Computed properties of V8CrMo3 (C2/m)

This crystal was modelled from V2Cr (Fmmm; itself a constructed crystal) by replacing 75% of the Cr by W in an ordered pattern, then replacing W by Mo.

Method
We optimised the atoms and lattice with plane-wave PBEsol in our DFT code, keeping the symmetry. We then ran the hybrid HSE06 (our DFT code) on the result. For comparison we relaxed it with the machine-learned potential MACE-MPA-0.

Computing times, on virtual CPUs of a shared AMD EPYC server
Method | k-points | One run
PBEsol (our DFT code) | 7×7×5 | 82 s on 1 CPU
r2SCAN (VASP) | 7×7×5 | not given
HSE06 (our DFT code) | 7×7×5 | 91 s on 8 CPUs
HSEsol (our DFT code) | 7×7×5 | 80 s on 8 CPUs
MACE-MPA-0 | n/a | under 1 s on 1 CPU
PBEsol+DMFT (w2dynamics) | 8×8×6 | not given
One run is the wall time to compute the 12-atom cell from scratch, at fixed geometry with those k-points, plus any analysis of its bands, orbitals and charges, which differs between methods. DMFT's k-points and times are for primitive cells, which can have fewer atoms, and one run covers its bands and all the iterations of its loop.

The properties listed below are for a state with no moment on Cr. HSE06 tends to make a metal's bands too wide and its moments too large, so a GGA is often nearer to measurement. The density of states is a broadened average over interpolated bands, and can be 20% or more from the value at the Fermi level itself.

Structure
The crystal is monoclinic (C2/m). Its primitive cell in POSCAR format:
V8CrMo3
1.0
-2.9947 4.3201 0.0051
-2.9947 -4.3201 -0.0051
0 -2.1527 6.1961
V Mo Cr
8 3 1
Direct
0.1696 0.3373 0.6645
0.1664 0.8336 0.6603
0.6642 0.3358 0.6618
0.6627 0.8304 0.6645
0.3358 0.6642 0.3382
0.3373 0.1696 0.3355
0.8304 0.6627 0.3355
0.8336 0.1664 0.3397
0 0 0
0 0.5 0
0.5 0 0
0.5 0.5 0

Stability
At 0 K, PBEsol finds no imaginary vibration at the zone centre.

Properties
Property | PBEsol | HSE06 | MACE-MPA-0
Formation energy (eV/atom) | −0.053 | n/a | −0.052
Volume per atom (Å³) | 13.37 | n/a | 13.94
Bulk modulus (GPa) | n/a | n/a | 223
Density of states within 0.4 eV of E_F (states/eV per atom) | 1.15 | 0.86 | n/a
Highest phonon at Γ (cm⁻¹) | 302 | n/a | 292

It has no band gap in PBEsol, and the states at the Fermi level are mainly V d. It has none in HSE06 or HSEsol either. Dynamical mean-field theory (PBEsol+DMFT in w2dynamics; U = 4.5 eV and J = 0.7 eV on Cr d; U = 3.2 eV and J = 0.53 eV on Mo d; U = 4.9 eV and J = 0.64 eV on V d) describes the paramagnet at 600 K. Such results depend on U and J. The paramagnet is a Fermi liquid. It has a mass enhancement of 1.3 and no large unscreened d moment.